Relaxed surfaces of TiS3 (P21/m)

Miller indices refer to the conventional cell with roughly a = 4.9 Å, b = 3.4 Å, c = 8.7 Å, beta = 97.6°. A slab's termination, or an adsorbate's site, needn't be the most stable one. Unless it was free, the lattice is the bulk crystal's, which may come from another functional.

A (001) slab (12 S and 4 Ti atoms), relaxed in r2SCAN+rVV10:
16
Lattice="3.3909 0 0 0 4.9723 0 0 0 29.1288" pbc="T T F"
S 2.543 0.801 7.339
S 2.543 2.837 7.34
Ti 0.848 1.819 8.843
S 0.848 4.304 9.742
S 2.543 1.819 10.616
Ti 2.543 4.304 11.515
S 0.848 0.359 13.004
S 0.848 3.296 13.03
S 2.543 1.676 16.099
S 2.543 4.613 16.125
Ti 0.848 0.669 17.613
S 0.848 3.153 18.513
S 2.543 0.669 19.386
Ti 2.543 3.153 20.286
S 0.848 2.136 21.789
S 0.848 4.171 21.79

A (10-2) slab (24 S and 8 Ti atoms), relaxed in r2SCAN+rVV10:
32
Lattice="3.3909 0 0 0 12.4183 0 0 0 28.9199" pbc="T T F"
S 0.848 2.43 7.33
S 2.543 5.046 8.02
S 0.848 0.905 8.688
Ti 2.543 2.67 9.115
Ti 0.848 6.088 9.353
S 2.543 7.939 9.375
S 0.848 3.85 10.452
S 0.848 11.181 10.839
S 2.543 6.761 11.05
S 2.543 1.475 11.523
S 0.848 9.737 12.275
Ti 2.543 11.509 12.627
Ti 0.848 2.713 12.802
S 2.543 4.493 13.106
S 0.848 0.327 13.903
S 0.848 7.59 14.338
S 2.543 3.091 14.582
S 2.543 10.353 15.017
S 0.848 6.188 15.814
Ti 2.543 7.968 16.118
Ti 0.848 11.59 16.293
S 2.543 0.944 16.645
S 0.848 9.205 17.397
S 0.848 3.92 17.87
S 2.543 11.918 18.081
S 2.543 6.831 18.468
S 0.848 2.742 19.545
Ti 2.543 4.593 19.567
Ti 0.848 8.01 19.805
S 2.543 9.776 20.232
S 0.848 5.634 20.9
S 2.543 8.251 21.59

A (10-1) slab (18 S and 6 Ti atoms), relaxed in r2SCAN+rVV10:
24
Lattice="3.3909 0 0 0 9.5416 0 0 0 26.4205" pbc="T T F"
S 2.543 4.886 7.33
S 2.543 8.075 7.531
S 0.848 2.188 7.651
Ti 0.848 6.346 8.188
Ti 2.543 3.085 9.219
S 0.848 1.297 9.486
S 2.543 7.592 9.521
S 0.848 4.674 10.034
S 2.543 2.852 11.894
S 0.848 0.053 12.255
S 2.543 6.241 12.285
Ti 0.848 4.471 12.639
Ti 2.543 1.041 13.781
S 0.848 8.813 14.135
S 2.543 5.459 14.166
S 0.848 2.66 14.526
S 2.543 0.838 16.386
S 2.543 4.215 16.934
S 0.848 7.461 16.899
Ti 0.848 2.427 17.202
Ti 2.543 8.708 18.232
S 2.543 3.324 18.77
S 0.848 6.978 18.89
S 0.848 0.626 19.09

A (001) slab (18 S and 6 Ti atoms), relaxed in r2SCAN+rVV10 with the first 8 atoms held:
24
Lattice="3.3909 0 0 0 4.9723 0 0 0 37.8519" pbc="T T F"
S 2.543 1.706 16.073
S 2.543 4.62 16.11
Ti 0.848 0.691 17.588
S 0.848 3.174 18.481
S 2.543 0.692 19.371
Ti 2.543 3.175 20.264
S 0.848 4.218 21.742
S 0.848 2.16 21.779
S 2.543 0.801 7.339
S 2.543 2.837 7.34
Ti 0.848 1.819 8.843
S 0.848 4.304 9.742
S 2.543 1.819 10.616
Ti 2.543 4.304 11.515
S 0.848 0.359 13.004
S 0.848 3.296 13.03
S 2.543 0.571 24.822
S 2.543 3.507 24.848
Ti 0.848 4.535 26.336
S 0.848 2.047 27.236
S 2.543 4.535 28.11
Ti 2.543 2.047 29.009
S 0.848 1.03 30.512
S 0.848 3.065 30.513
